Relaxed point defects in Sm2O3 (Immm)

Each is one defect in a periodic cell, named by the atoms that it adds and removes. Nearby atoms may have rearranged, and its site needn't be the most stable one. Unless it was free, the lattice is the bulk crystal's, which may come from another functional.

One O vacancy (O35Sm24, charge +2), loosely relaxed in r2SCAN+rVV10:
59
Lattice="8.7825 2.1668 -5.6655 8.7825 2.1668 5.6655 7.026 -8.6674 0" pbc="T T T"
Sm 15.713 -6.488 -4.108
Sm 12.306 -2.173 -4
O 15.927 -4.419 -3.151
O 12.297 -4.331 -3.231
O 12.175 0.086 -3.154
O 8.924 0.114 -3.145
O 10.534 -6.522 -2.471
O 14.055 -6.489 -2.498
O 14.053 -2.167 -2.479
O 7.068 -2.122 -2.47
O 14.053 2.157 -2.498
O 10.545 -2.244 -2.435
O 17.561 -2.089 -2.431
Sm 10.534 -4.4 -1.686
Sm 21.054 -4.372 -1.704
Sm 7.033 -4.307 -1.706
Sm 14.045 -4.344 -1.695
Sm 3.514 -0.02 -1.735
Sm 7.05 0.038 -1.705
Sm 14.061 0.012 -1.701
Sm 17.568 0.067 -1.686
Sm 17.548 -4.056 -1.581
Sm 10.555 -0.278 -1.58
O 12.282 -4.363 -0.002
O 5.274 -4.334 0.017
O 8.781 -4.346 0.006
O 15.796 -4.298 0.001
O 19.309 -4.324 -0.009
O 22.852 -4.345 0.01
O 1.759 0.003 0.04
O 5.254 0.019 0.01
O 8.797 -0.009 -0.01
O 12.312 -0.03 -0.002
O 15.82 0.028 -0.005
O 19.324 0.011 0.006
Sm 3.611 -0.01 1.559
Sm 7.021 -4.327 1.669
Sm 10.531 -4.335 1.676
Sm 14.034 -4.329 1.688
Sm 17.541 -4.336 1.711
Sm 21.04 -4.331 1.671
Sm 7.065 -0.002 1.672
Sm 10.566 0.003 1.706
Sm 14.073 -0.003 1.69
Sm 17.57 0.005 1.672
O 7.027 -2.169 2.432
O 10.543 -2.178 2.431
O 17.564 -2.153 2.427
O 10.398 -6.614 2.522
O 14.044 -6.502 2.454
O 14.053 -2.166 2.462
O 10.54 2.167 2.453
O 14.062 2.17 2.454
O 12.255 -4.377 3.197
O 15.802 -4.318 3.211
O 8.791 0.021 3.192
O 12.303 -0.015 3.21
Sm 15.808 -6.481 3.93
Sm 12.294 -2.191 3.964

One O vacancy (O35Sm24, charge +1, atomic moments summing to 0.3 μB), loosely relaxed in r2SCAN+rVV10:
59
Lattice="8.7825 2.1668 -5.6655 8.7825 2.1668 5.6655 7.026 -8.6674 0" pbc="T T T"
Sm 15.762 -6.493 -4.037
Sm 12.298 -2.163 -3.99
O 15.863 -4.373 -3.191
O 12.293 -4.326 -3.223
O 12.244 0.041 -3.192
O 8.838 0.053 -3.188
O 10.536 -6.503 -2.462
O 14.052 -6.492 -2.479
O 14.054 -2.167 -2.47
O 7.042 -2.143 -2.461
O 14.054 2.16 -2.478
O 10.541 -2.179 -2.438
O 17.565 -2.153 -2.437
Sm 10.536 -4.353 -1.689
Sm 21.071 -4.353 -1.699
Sm 7.03 -4.321 -1.696
Sm 14.048 -4.337 -1.695
Sm 3.51 -0.006 -1.714
Sm 7.035 0.022 -1.7
Sm 14.059 0.003 -1.696
Sm 17.566 0.022 -1.689
Sm 17.56 -4.216 -1.64
Sm 10.545 -0.116 -1.641
O 12.29 -4.355 -0.004
O 5.271 -4.333 0.01
O 8.785 -4.344 0.002
O 15.806 -4.296 -0.006
O 19.319 -4.31 -0.009
O 22.865 -4.346 0.018
O 1.758 0.002 0.017
O 5.241 0.016 0.017
O 8.787 -0.023 -0.01
O 12.3 -0.031 -0.008
O 15.816 0.019 -0.004
O 19.321 0.004 0.001
Sm 3.561 -0.004 1.628
Sm 7.026 -4.337 1.676
Sm 10.538 -4.339 1.681
Sm 14.044 -4.329 1.686
Sm 17.552 -4.33 1.697
Sm 21.055 -4.326 1.681
Sm 7.05 -0.006 1.681
Sm 10.553 -0.004 1.696
Sm 14.061 -0.004 1.686
Sm 17.566 0.009 1.68
O 14.052 -6.504 2.449
O 7.029 -2.174 2.441
O 10.54 -2.178 2.444
O 17.564 -2.154 2.442
O 10.539 2.167 2.448
O 14.054 2.171 2.449
O 10.486 -6.551 2.479
O 14.053 -2.167 2.457
O 12.281 -4.356 3.205
O 15.807 -4.327 3.209
O 8.788 0.004 3.203
O 12.298 -0.006 3.208
Sm 15.812 -6.493 3.953
Sm 12.295 -2.178 3.969

One Sm vacancy (O36Sm23, charge -3), loosely relaxed in r2SCAN+rVV10:
59
Lattice="8.7825 2.1668 -5.6655 8.7825 2.1668 5.6655 7.026 -8.6674 0" pbc="T T T"
Sm 12.299 -2.169 -3.986
O 12.338 -4.325 -3.26
O 12.259 -0.013 -3.259
O 15.795 -4.195 -3.136
O 8.8 -0.142 -3.136
O 10.604 -6.513 -2.526
O 7.013 -2.241 -2.454
O 10.578 -2.233 -2.457
O 14.019 -2.105 -2.457
O 17.583 -2.097 -2.454
O 13.993 2.176 -2.526
O 13.828 -6.505 -2.179
O 10.768 2.167 -2.182
Sm 7.045 -4.373 -1.676
Sm 10.6 -4.386 -1.724
Sm 14.103 -4.365 -1.72
Sm 17.522 -4.357 -1.732
Sm 20.999 -4.343 -1.745
Sm 3.598 0.005 -1.745
Sm 7.076 0.017 -1.731
Sm 10.491 0.027 -1.719
Sm 13.996 0.049 -1.723
Sm 17.55 0.036 -1.676
O 22.621 -4.323 -0.2
O 1.974 -0.015 -0.2
O 5.263 -4.325 -0.019
O 8.789 -4.304 -0.019
O 12.281 -4.288 0.015
O 15.803 -4.321 0.033
O 19.294 -4.274 -0.012
O 5.301 -0.062 -0.012
O 8.793 -0.015 0.034
O 12.314 -0.048 0.015
O 15.807 -0.038 -0.018
O 19.334 -0.018 -0.019
Sm 14.08 -4.385 1.698
Sm 17.619 -4.377 1.678
Sm 7.021 -4.325 1.72
Sm 10.52 -4.289 1.66
Sm 21.299 -4.343 1.663
Sm 3.299 0.004 1.661
Sm 6.977 0.038 1.678
Sm 10.516 0.046 1.697
Sm 14.077 -0.048 1.66
Sm 17.576 -0.013 1.721
O 10.449 -6.459 2.329
O 14.148 2.121 2.33
O 14.055 -6.504 2.453
O 14.065 -2.215 2.45
O 17.578 -2.211 2.468
O 7.018 -2.128 2.469
O 10.531 -2.122 2.451
O 10.539 2.166 2.455
O 12.267 -4.319 3.182
O 12.329 -0.017 3.181
O 15.817 -4.377 3.27
O 8.779 0.04 3.27
Sm 12.298 -2.168 3.952
Sm 8.786 2.165 4.226

One Sm vacancy (O36Sm23, charge -2, atomic moments summing to 0.8 μB), relaxed in r2SCAN+rVV10:
59
Lattice="8.7825 2.1668 -5.6655 8.7825 2.1668 5.6655 7.026 -8.6674 0" pbc="T T T"
Sm 12.299 -2.169 -3.992
O 12.339 -4.323 -3.246
O 12.257 -0.016 -3.246
O 15.792 -4.224 -3.138
O 8.804 -0.115 -3.137
O 10.61 -6.509 -2.53
O 7.035 -2.226 -2.46
O 10.559 -2.224 -2.465
O 14.038 -2.114 -2.465
O 17.561 -2.112 -2.458
O 13.987 2.171 -2.531
O 13.868 -6.5 -2.188
O 10.728 2.162 -2.187
Sm 21.005 -4.343 -1.753
Sm 3.59 0.005 -1.751
Sm 7.044 -4.37 -1.683
Sm 10.589 -4.385 -1.726
Sm 14.083 -4.335 -1.69
Sm 17.536 -4.334 -1.707
Sm 7.059 -0.004 -1.705
Sm 10.515 -0.003 -1.689
Sm 14.008 0.047 -1.727
Sm 17.552 0.034 -1.683
O 22.617 -4.325 -0.195
O 1.978 -0.015 -0.194
O 5.27 -4.316 -0.013
O 8.781 -4.304 -0.019
O 12.28 -4.303 0.008
O 15.8 -4.315 0.028
O 19.29 -4.293 -0.017
O 5.304 -0.041 -0.016
O 8.797 -0.023 0.027
O 12.317 -0.036 0.007
O 15.815 -0.034 -0.019
O 19.327 -0.024 -0.014
Sm 21.286 -4.336 1.646
Sm 3.309 -0.002 1.648
Sm 14.082 -4.38 1.712
Sm 17.612 -4.381 1.685
Sm 7.023 -4.305 1.701
Sm 10.521 -4.297 1.661
Sm 6.985 0.042 1.683
Sm 10.514 0.043 1.711
Sm 14.075 -0.039 1.66
Sm 17.574 -0.034 1.7
O 10.438 -6.47 2.338
O 14.157 2.133 2.34
O 7.02 -2.133 2.45
O 14.061 -6.502 2.459
O 14.068 -2.204 2.454
O 17.577 -2.206 2.45
O 10.528 -2.133 2.454
O 10.535 2.164 2.46
O 12.266 -4.32 3.178
O 12.33 -0.017 3.177
O 15.821 -4.373 3.273
O 8.775 0.036 3.271
Sm 12.298 -2.168 3.95
Sm 8.785 2.165 4.231

One interstitial O atom (O37Sm24, charge -2), loosely relaxed in r2SCAN+rVV10:
61
Lattice="8.7825 2.1668 -5.6655 8.7825 2.1668 5.6655 7.026 -8.6674 0" pbc="T T T"
Sm 15.788 -6.478 -3.974
Sm 12.334 -2.172 -3.948
O 12.302 -4.363 -3.253
O 15.797 -4.312 -3.223
O 8.794 -0.002 -3.24
O 12.319 0.022 -3.194
O 14.061 2.167 -2.723
O 10.539 -6.544 -2.486
O 14.043 -6.528 -2.482
O 17.572 -2.169 -2.47
O 7.042 -2.13 -2.489
O 10.566 -2.193 -2.45
O 14.06 -2.147 -2.422
O 10.544 2.165 -2.435
Sm 10.571 -4.384 -1.728
Sm 7.011 -4.287 -1.724
Sm 14.027 -4.336 -1.724
Sm 17.556 -4.326 -1.684
Sm 3.478 -0.013 -1.653
Sm 10.576 -0.027 -1.702
Sm 17.588 -0.013 -1.684
Sm 21.073 -4.589 -1.589
Sm 7.08 0.006 -1.649
Sm 14.072 0.26 -1.583
O 12.287 -4.391 -0.004
O 15.78 -4.367 -0.004
O 5.292 -4.283 -0.004
O 8.79 -4.336 -0.006
O 19.192 -4.175 -0.004
O 22.947 -4.174 -0.004
O 12.195 -0.163 -0.003
O 15.952 -0.164 -0.003
O 1.725 0.003 -0.005
O 5.276 -0.005 -0.005
O 8.833 -0.004 -0.004
O 19.366 0.038 -0.005
O 14.06 2.161 -0.009
Sm 21.073 -4.594 1.578
Sm 3.476 -0.012 1.643
Sm 7.08 0.008 1.638
Sm 14.071 0.249 1.583
Sm 10.568 -4.383 1.717
Sm 7.009 -4.286 1.719
Sm 14.029 -4.336 1.715
Sm 17.558 -4.326 1.678
Sm 10.576 -0.026 1.694
Sm 17.591 -0.014 1.676
O 10.565 -2.193 2.442
O 14.061 -2.145 2.413
O 10.543 2.165 2.427
O 10.538 -6.542 2.479
O 14.044 -6.527 2.471
O 17.573 -2.17 2.461
O 7.04 -2.127 2.481
O 14.061 2.162 2.711
O 12.302 -4.362 3.243
O 15.796 -4.311 3.216
O 8.793 -0.002 3.231
O 12.319 0.02 3.188
Sm 12.334 -2.172 3.94
Sm 15.788 -6.479 3.965

One interstitial O atom (O37Sm24, charge -1, atomic moments summing to 0.8 μB), loosely relaxed in r2SCAN+rVV10:
61
Lattice="8.7825 2.1668 -5.6655 8.7825 2.1668 5.6655 7.026 -8.6674 0" pbc="T T T"
Sm 15.798 -6.489 -3.974
Sm 12.327 -2.173 -3.963
O 12.305 -4.36 -3.245
O 15.801 -4.32 -3.22
O 8.793 -0.002 -3.229
O 12.309 0.011 -3.21
O 14.059 2.165 -2.665
O 10.537 -6.528 -2.472
O 14.053 -6.516 -2.464
O 10.562 -2.185 -2.454
O 17.573 -2.169 -2.461
O 7.044 -2.144 -2.473
O 14.059 -2.146 -2.429
O 10.544 2.164 -2.445
Sm 21.077 -4.48 -1.658
Sm 10.561 -4.366 -1.715
Sm 7.021 -4.306 -1.713
Sm 14.036 -4.332 -1.711
Sm 17.557 -4.331 -1.686
Sm 3.491 -0.009 -1.655
Sm 7.064 0.004 -1.655
Sm 10.564 -0.017 -1.699
Sm 17.589 -0.008 -1.687
Sm 14.068 0.143 -1.657
O 12.291 -4.366 -0.004
O 15.792 -4.362 -0.003
O 5.29 -4.312 -0.004
O 8.791 -4.339 -0.004
O 19.247 -4.276 -0.004
O 22.903 -4.279 -0.005
O 12.242 -0.058 -0.005
O 15.899 -0.061 -0.005
O 1.726 0.003 -0.005
O 5.277 -0.001 -0.005
O 8.826 -0.004 -0.004
O 19.354 0.021 -0.004
O 14.06 2.162 -0.005
Sm 21.077 -4.481 1.648
Sm 3.49 -0.01 1.646
Sm 7.063 0.004 1.646
Sm 14.068 0.141 1.649
Sm 10.561 -4.366 1.706
Sm 7.021 -4.306 1.706
Sm 14.036 -4.331 1.704
Sm 17.557 -4.33 1.678
Sm 10.565 -0.017 1.69
Sm 17.589 -0.008 1.678
O 10.562 -2.185 2.445
O 14.059 -2.145 2.421
O 10.544 2.164 2.436
O 10.536 -6.528 2.463
O 14.053 -6.516 2.454
O 17.573 -2.169 2.453
O 7.044 -2.144 2.464
O 14.06 2.164 2.656
O 12.304 -4.36 3.237
O 15.801 -4.32 3.212
O 8.793 -0.002 3.22
O 12.31 0.012 3.201
Sm 15.798 -6.489 3.965
Sm 12.327 -2.172 3.954

One interstitial Sm atom (O36Sm25, charge +3), loosely relaxed in r2SCAN+rVV10:
61
Lattice="8.7825 2.1668 -5.6655 8.7825 2.1668 5.6655 7.026 -8.6674 0" pbc="T T T"
Sm 12.303 -2.129 -3.964
Sm 15.932 -6.264 -3.948
O 8.599 0.002 -3.603
O 12.273 0.021 -3.197
O 12.267 -4.237 -3.124
O 15.826 -4.245 -3.146
O 14.081 -6.484 -2.521
O 6.999 -2.186 -2.522
O 10.53 2.173 -2.453
O 10.602 -6.527 -2.413
O 14.038 -2.174 -2.442
O 17.584 -2.182 -2.446
O 10.479 -2.145 -2.413
O 14.097 2.168 -2.311
Sm 21.031 -4.263 -1.707
Sm 13.986 -0.064 -1.706
Sm 17.613 -0.074 -1.708
Sm 3.534 -0.015 -1.674
Sm 7.026 -0.001 -1.677
Sm 10.518 0.009 -1.676
Sm 7.018 -4.353 -1.635
Sm 10.539 -4.335 -1.578
Sm 14.061 -4.315 -1.636
Sm 17.583 -4.296 -1.632
O 5.245 -4.358 0.033
O 12.313 -4.356 0.03
O 8.766 -4.319 0.03
O 15.834 -4.314 0.033
O 22.863 -4.339 -0.018
O 19.344 -4.241 0.028
O 12.196 -0.059 -0.015
O 19.298 -0.098 0.028
O 5.314 -0.017 -0.047
O 8.74 0.02 -0.049
O 15.782 0.002 -0.018
O 1.855 0.061 -0.015
Sm 15.811 2.165 0.485
Sm 14.053 -4.38 1.7
Sm 17.558 -4.373 1.704
Sm 7.027 -4.287 1.7
Sm 10.539 -4.333 1.695
Sm 20.981 -4.098 1.735
Sm 13.933 -0.238 1.717
Sm 17.664 -0.239 1.737
Sm 3.561 0.011 1.711
Sm 7.029 -0.002 1.75
Sm 10.493 -0.016 1.713
O 14.239 2.163 2.061
O 10.544 -6.51 2.466
O 14.066 -6.509 2.5
O 14.035 -2.257 2.52
O 17.595 -2.267 2.542
O 7.012 -2.161 2.502
O 10.535 -2.16 2.467
O 10.563 2.143 2.469
O 12.278 -4.322 3.219
O 15.825 -4.329 3.225
O 12.307 -0.008 3.211
O 8.739 -0.003 3.356
Sm 15.873 -6.438 3.957
Sm 12.277 -2.208 4.034

One interstitial Sm atom (O36Sm25, charge +2, atomic moments summing to 0.6 μB), loosely relaxed in r2SCAN+rVV10:
61
Lattice="8.7825 2.1668 -5.6655 8.7825 2.1668 5.6655 7.026 -8.6674 0" pbc="T T T"
Sm 12.301 -2.144 -3.966
Sm 15.934 -6.313 -3.947
O 8.599 0.002 -3.551
O 15.823 -4.265 -3.164
O 12.272 0.015 -3.206
O 12.268 -4.26 -3.142
O 14.075 -6.477 -2.501
O 7.004 -2.196 -2.499
O 17.583 -2.184 -2.451
O 10.589 -6.521 -2.417
O 10.491 -2.151 -2.417
O 14.041 -2.181 -2.442
O 10.536 2.171 -2.432
O 14.109 2.167 -2.266
Sm 21.033 -4.264 -1.699
Sm 13.974 -0.066 -1.698
Sm 17.612 -0.07 -1.698
Sm 3.558 -0.009 -1.675
Sm 7.027 -0.002 -1.719
Sm 10.497 0.007 -1.677
Sm 7.018 -4.347 -1.643
Sm 10.54 -4.336 -1.594
Sm 14.06 -4.326 -1.646
Sm 17.578 -4.301 -1.641
O 12.309 -4.355 0.024
O 5.254 -4.348 0.027
O 8.77 -4.316 0.024
O 15.825 -4.322 0.026
O 22.867 -4.309 -0.016
O 19.31 -4.2 0.026
O 12.173 -0.079 -0.004
O 19.335 -0.137 0.028
O 5.31 -0.021 -0.003
O 8.744 0.015 -0.004
O 15.779 -0.029 -0.014
O 1.879 0.081 -0.004
Sm 15.808 2.165 0.353
Sm 14.055 -4.372 1.696
Sm 17.561 -4.361 1.698
Sm 7.025 -4.296 1.698
Sm 10.538 -4.332 1.688
Sm 20.993 -4.146 1.729
Sm 13.93 -0.192 1.719
Sm 17.65 -0.194 1.73
Sm 3.57 0.011 1.709
Sm 7.028 -0.002 1.733
Sm 10.484 -0.012 1.708
O 14.236 2.16 2.115
O 10.548 -6.507 2.465
O 14.067 -6.504 2.495
O 7.012 -2.166 2.496
O 10.531 -2.16 2.466
O 14.038 -2.239 2.502
O 17.593 -2.246 2.525
O 10.566 2.149 2.462
O 12.279 -4.318 3.213
O 15.821 -4.322 3.221
O 12.301 -0.006 3.234
O 8.727 -0.001 3.4
Sm 15.887 -6.435 3.966
Sm 12.283 -2.201 4.026

O in place of one Sm atom (O37Sm23, charge +1), loosely relaxed in r2SCAN+rVV10:
60
Lattice="8.7825 2.1668 -5.6655 8.7825 2.1668 5.6655 7.026 -8.6674 0" pbc="T T T"
Sm 12.297 -2.172 -4.016
O 12.423 -4.381 -3.201
O 15.817 -4.127 -3.166
O 8.787 -0.214 -3.152
O 12.181 0.036 -3.208
O 15.811 -6.432 -3.089
O 10.629 -6.522 -2.554
O 13.964 2.183 -2.557
O 7.028 -2.25 -2.453
O 10.572 -2.27 -2.471
O 14.044 -2.072 -2.476
O 17.547 -2.09 -2.46
O 14.635 -6.487 -2.296
O 9.995 2.172 -2.323
Sm 21.033 -4.334 -1.789
Sm 3.572 -0.005 -1.787
Sm 7.042 -4.416 -1.697
Sm 10.583 -4.43 -1.721
Sm 17.544 -4.155 -1.658
Sm 14.089 -4.139 -1.654
Sm 7.072 -0.177 -1.68
Sm 10.495 -0.192 -1.669
Sm 14.007 0.095 -1.718
Sm 17.548 0.079 -1.692
O 22.619 -4.334 -0.19
O 1.981 -0.004 -0.193
O 5.264 -4.289 -0.006
O 8.792 -4.322 -0.024
O 12.313 -4.341 -0.022
O 19.348 -4.334 -0.003
O 15.817 -4.241 0.008
O 8.781 -0.098 0.011
O 5.244 0.004 -0.002
O 12.287 0.007 -0.022
O 15.797 -0.006 -0.031
O 19.331 -0.038 -0.007
Sm 21.204 -4.337 1.547
Sm 10.523 -4.307 1.645
Sm 7.025 -4.186 1.62
Sm 17.569 -0.124 1.635
Sm 3.375 0.001 1.555
Sm 14.072 -0.034 1.648
Sm 14.085 -4.377 1.709
Sm 17.588 -4.409 1.699
Sm 10.51 0.039 1.705
Sm 7.004 0.078 1.682
O 10.37 -6.53 2.411
O 14.071 -2.194 2.437
O 7.015 -2.095 2.439
O 10.516 -2.149 2.439
O 14.229 2.2 2.406
O 14.074 -6.491 2.459
O 17.578 -2.235 2.454
O 10.521 2.152 2.462
O 12.258 -4.324 3.141
O 12.335 -0.016 3.141
O 15.826 -4.388 3.257
O 8.767 0.047 3.259
Sm 12.295 -2.168 3.923
Sm 8.786 2.164 4.24

O in place of one Sm atom (O37Sm23, charge -1), loosely relaxed in r2SCAN+rVV10:
60
Lattice="8.7825 2.1668 -5.6655 8.7825 2.1668 5.6655 7.026 -8.6674 0" pbc="T T T"
Sm 12.294 -2.182 -3.992
O 16.437 -5.813 -3.531
O 15.891 -4.491 -3.189
O 12.34 -4.312 -3.225
O 8.775 -0.146 -3.159
O 12.211 0.029 -3.231
O 10.603 -6.52 -2.522
O 6.997 -2.239 -2.476
O 14.116 -2.201 -2.509
O 17.516 -2.12 -2.461
O 13.973 2.15 -2.517
O 10.563 -2.21 -2.443
O 10.268 2.336 -2.393
O 13.828 -6.499 -2.151
Sm 3.6 -0.03 -1.79
Sm 7.03 -4.366 -1.695
Sm 10.573 -4.397 -1.727
Sm 21.055 -4.363 -1.732
Sm 10.448 -0.059 -1.749
Sm 7.059 -0.002 -1.743
Sm 14.002 0.018 -1.745
Sm 17.543 0.051 -1.685
Sm 14.023 -4.396 -1.613
Sm 17.625 -4.133 -1.542
O 22.652 -4.308 -0.17
O 2 -0.076 -0.224
O 15.797 -0.047 -0.055
O 5.276 -4.318 0.006
O 8.788 -4.334 -0.004
O 12.295 -4.324 0.016
O 15.816 -4.281 0.023
O 19.291 -4.307 -0.008
O 5.221 -0.024 0.027
O 8.783 -0.034 0.003
O 12.282 0.003 -0.05
O 19.327 -0.025 -0.019
Sm 7.031 -4.259 1.645
Sm 14.066 -0.058 1.636
Sm 3.345 0.039 1.577
Sm 14.095 -4.391 1.745
Sm 10.541 -4.313 1.66
Sm 21.317 -4.335 1.679
Sm 6.973 0.04 1.663
Sm 10.506 0.019 1.682
Sm 17.548 -0.033 1.691
Sm 17.602 -4.403 1.753
O 14.153 2.117 2.31
O 10.409 -6.481 2.424
O 7.013 -2.156 2.393
O 10.516 -2.163 2.45
O 14.06 -6.522 2.466
O 14.061 -2.223 2.457
O 17.575 -2.209 2.48
O 10.524 2.133 2.453
O 12.321 -0.047 3.139
O 12.264 -4.341 3.182
O 15.823 -4.39 3.291
O 8.758 0.015 3.253
Sm 12.289 -2.178 3.948
Sm 8.799 2.131 4.246

O in place of one Sm atom (O37Sm23, charge -3), loosely relaxed in r2SCAN+rVV10:
60
Lattice="8.7825 2.1668 -5.6655 8.7825 2.1668 5.6655 7.026 -8.6674 0" pbc="T T T"
O 14.79 -6.614 -4.956
Sm 12.316 -2.168 -3.971
O 12.366 -4.323 -3.248
O 12.278 -0.016 -3.24
O 15.786 -4.174 -3.091
O 8.837 -0.161 -3.068
O 10.65 -6.507 -2.527
O 13.994 2.177 -2.516
O 7.039 -2.246 -2.424
O 10.606 -2.238 -2.434
O 14.027 -2.089 -2.429
O 17.599 -2.093 -2.436
O 10.778 2.167 -2.161
O 13.763 -6.497 -2.022
Sm 20.901 -4.335 -1.803
Sm 7.068 -4.376 -1.652
Sm 10.627 -4.389 -1.705
Sm 17.504 -4.36 -1.716
Sm 14.103 -4.345 -1.672
Sm 3.673 0.014 -1.747
Sm 7.108 0.017 -1.69
Sm 10.533 0.023 -1.683
Sm 17.569 0.04 -1.651
Sm 14.013 0.057 -1.699
O 22.525 -4.319 -0.324
O 2.058 -0.002 -0.214
O 5.281 -4.331 0.003
O 8.802 -4.284 0
O 19.285 -4.267 -0.023
O 12.287 -4.234 0.042
O 5.327 -0.108 0.019
O 12.345 -0.034 0.048
O 15.832 -0.028 0.002
O 19.352 0.005 0.003
O 15.821 -4.32 0.058
O 8.828 -0.02 0.067
Sm 14.099 -4.389 1.732
Sm 17.651 -4.365 1.693
Sm 7.025 -4.319 1.75
Sm 10.525 -4.253 1.661
Sm 21.364 -4.341 1.722
Sm 14.111 -0.052 1.683
Sm 3.302 -0.017 1.675
Sm 6.994 0.045 1.701
Sm 17.597 -0.006 1.748
Sm 10.546 0.057 1.726
O 10.446 -6.451 2.315
O 14.207 2.122 2.328
O 14.032 -6.501 2.453
O 14.086 -2.215 2.481
O 17.604 -2.209 2.493
O 7.037 -2.121 2.5
O 10.547 -2.108 2.473
O 10.58 2.177 2.483
O 12.266 -4.308 3.192
O 12.363 -0.015 3.202
O 15.842 -4.379 3.29
O 8.805 0.047 3.293
Sm 12.316 -2.162 3.973
Sm 8.872 2.161 4.239

O in place of one Sm atom (O37Sm23, charge -5), loosely relaxed in r2SCAN+rVV10:
60
Lattice="8.7825 2.1668 -5.6655 8.7825 2.1668 5.6655 7.026 -8.6674 0" pbc="T T T"
Sm 12.364 -2.168 -3.933
O 12.392 -4.308 -3.197
O 12.281 -0.002 -3.206
O 15.848 -4.143 -3.098
O 8.851 -0.155 -3.096
O 13.952 2.183 -2.671
O 10.689 -6.517 -2.517
O 7.065 -2.255 -2.398
O 10.627 -2.235 -2.402
O 17.624 -2.06 -2.406
O 14.067 -2.046 -2.389
O 13.965 -6.502 -2.249
O 10.774 2.178 -2.139
Sm 10.674 -4.417 -1.707
Sm 14.15 -4.367 -1.705
Sm 17.575 -4.323 -1.684
Sm 3.572 0.012 -1.725
Sm 7.087 0.025 -1.699
Sm 10.528 0.022 -1.672
Sm 14.05 0.177 -1.667
Sm 7.087 -4.413 -1.621
Sm 21.066 -4.368 -1.632
Sm 17.586 0.088 -1.612
O 15.314 2.969 -0.277
O 22.574 -3.171 -0.214
O 1.917 0.008 -0.168
O 8.814 -4.297 0.025
O 12.332 -4.333 0.033
O 19.292 -4.269 0.001
O 5.322 -4.158 0.042
O 5.349 -0.01 -0.02
O 12.368 -0.047 0.045
O 19.38 0.007 0.037
O 15.833 -4.344 0.059
O 15.883 -0.185 0.055
O 8.836 -0.01 0.069
Sm 21.504 -4.382 1.522
Sm 17.684 -4.383 1.717
Sm 10.558 -4.291 1.695
Sm 3.277 0.02 1.685
Sm 14.126 -0.026 1.705
Sm 7.016 0.07 1.72
Sm 14.138 -4.393 1.762
Sm 7.051 -4.268 1.775
Sm 10.551 0.05 1.757
Sm 17.612 -0.033 1.77
O 10.702 2.164 2.349
O 10.464 -6.452 2.368
O 14.172 2.093 2.446
O 14.104 -6.501 2.535
O 14.117 -2.217 2.501
O 17.628 -2.211 2.532
O 7.065 -2.08 2.528
O 10.57 -2.13 2.511
O 12.287 -4.306 3.131
O 12.367 -0.049 3.243
O 15.883 -4.4 3.288
O 8.832 0.061 3.288
Sm 12.354 -2.218 4.004
Sm 15.518 -6.496 4.517

O in place of one Sm atom (O37Sm23, charge +2, atomic moments summing to 2.6 μB), loosely relaxed in r2SCAN+rVV10:
60
Lattice="8.7825 2.1668 -5.6655 8.7825 2.1668 5.6655 7.026 -8.6674 0" pbc="T T T"
Sm 12.302 -2.169 -4.011
O 12.41 -4.377 -3.207
O 15.811 -4.108 -3.159
O 8.735 -0.281 -3.182
O 12.164 0.04 -3.193
O 15.806 -6.391 -3.137
O 10.623 -6.535 -2.555
O 13.963 2.2 -2.555
O 10.54 -2.28 -2.484
O 7.116 -2.203 -2.467
O 14.035 -2.063 -2.473
O 17.555 -2.083 -2.458
O 14.629 -6.51 -2.354
O 9.971 2.126 -2.368
Sm 21.003 -4.31 -1.789
Sm 3.572 -0.014 -1.781
Sm 7.052 -4.403 -1.68
Sm 10.585 -4.439 -1.708
Sm 17.531 -4.16 -1.663
Sm 14.072 -4.135 -1.657
Sm 14.016 0.093 -1.72
Sm 17.56 0.085 -1.705
Sm 10.524 -0.23 -1.636
Sm 7.026 -0.143 -1.62
O 22.6 -4.362 -0.19
O 1.982 0.005 -0.184
O 5.26 -4.275 -0.009
O 8.802 -4.304 -0.024
O 12.314 -4.341 -0.017
O 15.815 -4.252 0.001
O 19.34 -4.326 0
O 8.778 -0.073 0.002
O 15.808 -0.058 -0.039
O 19.344 -0.059 -0.017
O 5.25 -0.004 -0.001
O 12.284 0.002 -0.022
Sm 10.527 -4.291 1.646
Sm 21.164 -4.33 1.569
Sm 7.024 -4.184 1.62
Sm 17.595 -0.245 1.565
Sm 3.396 -0.009 1.571
Sm 14.09 -0.012 1.644
Sm 14.088 -4.357 1.707
Sm 17.574 -4.429 1.688
Sm 10.52 0.042 1.707
Sm 7.015 0.087 1.707
O 10.381 -6.53 2.414
O 14.104 -2.163 2.443
O 10.521 -2.135 2.433
O 14.217 2.206 2.427
O 14.075 -6.475 2.481
O 17.582 -2.276 2.452
O 7.017 -2.082 2.453
O 10.508 2.146 2.488
O 12.267 -4.307 3.141
O 12.344 -0.008 3.134
O 15.823 -4.376 3.275
O 8.772 0.062 3.264
Sm 12.312 -2.156 3.937
Sm 15.813 -6.486 4.244
